Relaxed structures: Pt(001) on Si-ended La2SiO5(010) (X1 oxyorthosilicate structure)

The metal film is strained to fit the substrate, and the learned potential PET-MAD placed it. DFT then relaxed the substrate's upper half and the film's two nearest planes, with the rest of the film rigid.

The substrate's slab alone (32 La, 80 O and 16 Si atoms), relaxed in r2SCAN+rVV10:
128
Lattice="-2.9526 8.806 0 -14.0626 0 0 0 0 32.8422" pbc="T T F"
O -13.919 1.628 5.527
O -6.888 1.628 5.527
O -11.511 3.244 5.532
O -4.48 3.244 5.532
La -13.832 4.058 5.5
La -6.801 4.058 5.5
O -15.733 5.213 5.526
O -8.702 5.213 5.526
La -11.709 1.111 5.811
La -4.678 1.111 5.811
O -12.868 8.275 6.487
O -5.837 8.275 6.487
La -10.128 4.529 7.015
La -3.097 4.529 7.015
O -12.559 5.578 7.095
O -5.528 5.578 7.095
La -8.105 1.136 7.429
La -1.074 1.136 7.429
O -14.883 3.433 7.473
O -7.852 3.433 7.473
Si -12.607 7.134 7.601
Si -5.576 7.134 7.601
O -10.312 1.999 7.805
O -3.28 1.999 7.805
O -12.678 1.006 8.055
O -5.646 1.006 8.055
O -11.203 7.541 8.376
O -4.171 7.541 8.376
O -13.745 7.122 8.813
O -6.714 7.122 8.813
Si -11.496 1.809 8.922
Si -4.465 1.809 8.922
La -13.957 4.657 9.191
La -6.926 4.657 9.191
O -9.189 5.478 9.228
O -2.157 5.478 9.228
O -11.879 3.332 9.354
O -4.848 3.332 9.354
La -16.01 7.829 9.542
La -8.979 7.829 9.542
O -7.747 0.836 10.131
O -0.716 0.836 10.131
O -11.19 0.88 10.206
O -4.158 0.88 10.206
La -12.507 7.848 10.911
La -5.475 7.848 10.911
O -15.148 3.371 11.02
O -8.116 3.371 11.02
La -10.441 4.504 10.999
La -3.409 4.504 10.999
O -12.673 5.478 11.103
O -5.642 5.478 11.103
Si -7.934 1.794 11.424
Si -0.902 1.794 11.424
O -10.307 7.014 11.508
O -3.276 7.014 11.508
O -14.865 7.628 11.762
O -7.834 7.628 11.762
O -9.19 1.211 12.289
O -2.159 1.211 12.289
O -13.736 1.808 12.521
O -6.705 1.808 12.521
Si -16.12 7.032 12.609
Si -9.089 7.032 12.609
O -11.33 3.41 12.95
O -4.298 3.41 12.951
La -13.591 4.353 12.978
La -6.56 4.354 12.978
O -8.897 5.467 13.022
O -1.866 5.467 13.022
La -11.507 1.004 13.064
La -4.475 1.004 13.065
O -12.986 7.898 13.882
O -5.943 7.903 13.88
O -16.409 7.955 13.888
O -9.378 7.955 13.888
La -7.968 1.169 14.707
La -0.939 1.167 14.708
O -14.826 3.55 14.778
O -7.793 3.549 14.778
La -10.087 4.202 14.818
La -3.056 4.202 14.819
O -12.221 5.492 14.825
O -5.192 5.493 14.826
O -12.634 1.224 15.221
O -5.598 1.219 15.22
Si -12.59 7.051 15.189
Si -5.556 7.053 15.189
O -10.19 1.736 15.382
O -3.158 1.738 15.389
O -11.415 7.842 16.03
O -4.38 7.839 16.032
Si -11.541 1.702 16.305
Si -4.513 1.705 16.309
O -13.775 6.885 16.331
O -6.745 6.892 16.326
La -16.039 7.526 16.288
La -9.01 7.526 16.289
O -9.201 5.231 16.796
O -2.168 5.233 16.798
O -11.597 3.218 16.882
O -4.566 3.223 16.882
La -13.788 4.43 16.916
La -6.757 4.438 16.917
O -14.422 1.966 17.074
O -7.375 1.983 17.078
O -11.648 0.585 17.51
O -4.619 0.593 17.519
O -12.002 5.598 18.466
O -4.963 5.609 18.466
La -12.382 7.94 18.466
La -5.347 7.947 18.473
O -16.705 8.028 18.471
O -9.682 8.03 18.464
La -10.274 4.268 18.627
La -3.24 4.285 18.623
Si -14.685 2.101 18.682
Si -7.656 2.107 18.68
O -14.892 3.716 18.905
O -7.855 3.722 18.92
Si -12.546 0.208 18.971
Si -5.523 0.205 18.974
O -9.002 1.352 19.112
O -1.948 1.333 19.152
O -13.259 1.606 19.436
O -6.247 1.593 19.45
O -14.342 8.279 19.758
O -7.32 8.272 19.758

The substrate's slab alone (32 La, 80 O and 16 Si atoms), relaxed in r2SCAN+rVV10:
128
Lattice="-2.9526 8.806 0 -14.0626 0 0 0 0 32.8422" pbc="T T F"
O -13.919 1.628 5.527
O -6.888 1.628 5.527
O -11.511 3.244 5.532
O -4.48 3.244 5.532
La -13.832 4.058 5.5
La -6.801 4.058 5.5
O -15.733 5.213 5.526
O -8.702 5.213 5.526
La -11.709 1.111 5.811
La -4.678 1.111 5.811
O -12.868 8.275 6.487
O -5.837 8.275 6.487
La -10.128 4.529 7.015
La -3.097 4.529 7.015
O -12.559 5.578 7.095
O -5.528 5.578 7.095
La -8.105 1.136 7.429
La -1.074 1.136 7.429
O -14.883 3.433 7.473
O -7.852 3.433 7.473
Si -12.607 7.134 7.601
Si -5.576 7.134 7.601
O -10.312 1.999 7.805
O -3.28 1.999 7.805
O -12.678 1.006 8.055
O -5.646 1.006 8.055
O -11.203 7.541 8.376
O -4.171 7.541 8.376
O -13.745 7.122 8.813
O -6.714 7.122 8.813
Si -11.496 1.809 8.922
Si -4.465 1.809 8.922
La -13.957 4.657 9.191
La -6.926 4.657 9.191
O -9.189 5.478 9.228
O -2.157 5.478 9.228
O -11.879 3.332 9.354
O -4.848 3.332 9.354
La -16.01 7.829 9.542
La -8.979 7.829 9.542
O -7.747 0.836 10.131
O -0.716 0.836 10.131
O -11.19 0.88 10.206
O -4.158 0.88 10.206
La -12.507 7.848 10.911
La -5.475 7.848 10.911
O -15.148 3.371 11.02
O -8.116 3.371 11.02
La -10.441 4.504 10.999
La -3.409 4.504 10.999
O -12.673 5.478 11.103
O -5.642 5.478 11.103
Si -7.934 1.794 11.424
Si -0.902 1.794 11.424
O -10.307 7.014 11.508
O -3.276 7.014 11.508
O -14.865 7.628 11.762
O -7.834 7.628 11.762
O -9.19 1.211 12.289
O -2.159 1.211 12.289
O -13.736 1.808 12.521
O -6.705 1.808 12.521
Si -16.12 7.032 12.609
Si -9.089 7.032 12.609
O -11.326 3.405 12.947
O -4.294 3.405 12.947
La -13.592 4.35 12.976
La -6.56 4.35 12.976
O -8.899 5.468 13.023
O -1.868 5.468 13.023
La -11.502 1.004 13.055
La -4.471 1.004 13.055
O -12.969 7.897 13.86
O -5.938 7.897 13.86
O -16.408 7.958 13.886
O -9.377 7.958 13.886
La -7.972 1.167 14.703
La -0.941 1.167 14.703
O -14.831 3.549 14.776
O -7.799 3.549 14.776
La -10.09 4.194 14.817
La -3.059 4.194 14.817
O -12.227 5.488 14.815
O -5.195 5.488 14.815
O -12.635 1.227 15.206
O -5.604 1.227 15.206
Si -12.592 7.05 15.172
Si -5.561 7.05 15.172
O -10.194 1.726 15.393
O -3.163 1.726 15.393
O -11.421 7.838 16.022
O -4.39 7.838 16.022
Si -11.556 1.7 16.305
Si -4.524 1.7 16.305
O -13.786 6.893 16.306
O -6.755 6.893 16.306
La -16.053 7.525 16.281
La -9.022 7.525 16.281
O -9.209 5.231 16.797
O -2.178 5.231 16.797
O -11.603 3.217 16.881
O -4.571 3.217 16.881
La -13.79 4.44 16.915
La -6.759 4.44 16.915
O -14.407 1.969 17.07
O -7.376 1.969 17.07
O -11.684 0.584 17.51
O -4.653 0.584 17.51
O -12.027 5.598 18.442
O -4.995 5.599 18.442
La -12.403 7.945 18.45
La -5.372 7.945 18.45
O -16.734 8.008 18.465
O -9.703 8.008 18.465
La -10.286 4.278 18.614
La -3.255 4.278 18.614
Si -14.707 2.101 18.667
Si -7.675 2.101 18.667
O -14.897 3.717 18.907
O -7.865 3.717 18.907
Si -12.579 0.193 18.97
Si -5.548 0.193 18.97
O -9.032 1.357 19.087
O -2.001 1.357 19.088
O -13.31 1.575 19.454
O -6.279 1.575 19.454
O -14.358 8.275 19.747
O -7.327 8.275 19.747

The strained film alone (60 Pt atoms), relaxed in r2SCAN+rVV10:
60
Lattice="-2.9526 8.806 0 -14.0626 0 0 0 0 32.8422" pbc="T T F"
Pt -7.08 0.58 21.917
Pt -11.027 1.167 21.917
Pt -0.911 1.754 21.917
Pt -4.858 2.342 21.917
Pt -8.805 2.929 21.917
Pt -12.752 3.516 21.917
Pt -2.636 4.103 21.917
Pt -6.583 4.69 21.917
Pt -10.53 5.277 21.917
Pt -14.477 5.864 21.917
Pt -4.361 6.451 21.917
Pt -8.308 7.038 21.917
Pt -12.255 7.625 21.917
Pt -16.202 8.212 21.917
Pt -6.086 8.799 21.917
Pt -5.106 0.288 23.714
Pt -9.053 0.875 23.714
Pt -13 1.462 23.714
Pt -2.884 2.049 23.714
Pt -6.831 2.636 23.714
Pt -10.778 3.224 23.714
Pt -14.725 3.811 23.714
Pt -4.609 4.398 23.714
Pt -8.556 4.985 23.714
Pt -12.503 5.572 23.714
Pt -2.387 6.159 23.714
Pt -6.334 6.746 23.714
Pt -10.28 7.333 23.714
Pt -14.227 7.92 23.714
Pt -4.112 8.507 23.714
Pt -7.078 0.584 25.525
Pt -11.024 1.171 25.525
Pt -0.909 1.759 25.525
Pt -4.856 2.346 25.525
Pt -8.803 2.933 25.525
Pt -12.749 3.52 25.525
Pt -2.634 4.107 25.525
Pt -6.58 4.694 25.525
Pt -10.527 5.281 25.525
Pt -14.474 5.868 25.525
Pt -4.358 6.455 25.525
Pt -8.305 7.042 25.525
Pt -12.252 7.629 25.525
Pt -16.199 8.216 25.525
Pt -6.083 8.803 25.525
Pt -5.104 0.291 27.488
Pt -9.051 0.878 27.488
Pt -12.998 1.465 27.488
Pt -2.882 2.052 27.488
Pt -6.829 2.639 27.488
Pt -10.776 3.226 27.488
Pt -14.723 3.813 27.488
Pt -4.607 4.401 27.488
Pt -8.554 4.988 27.488
Pt -12.501 5.575 27.488
Pt -2.385 6.162 27.488
Pt -6.332 6.749 27.488
Pt -10.279 7.336 27.488
Pt -14.226 7.923 27.488
Pt -4.11 8.51 27.488
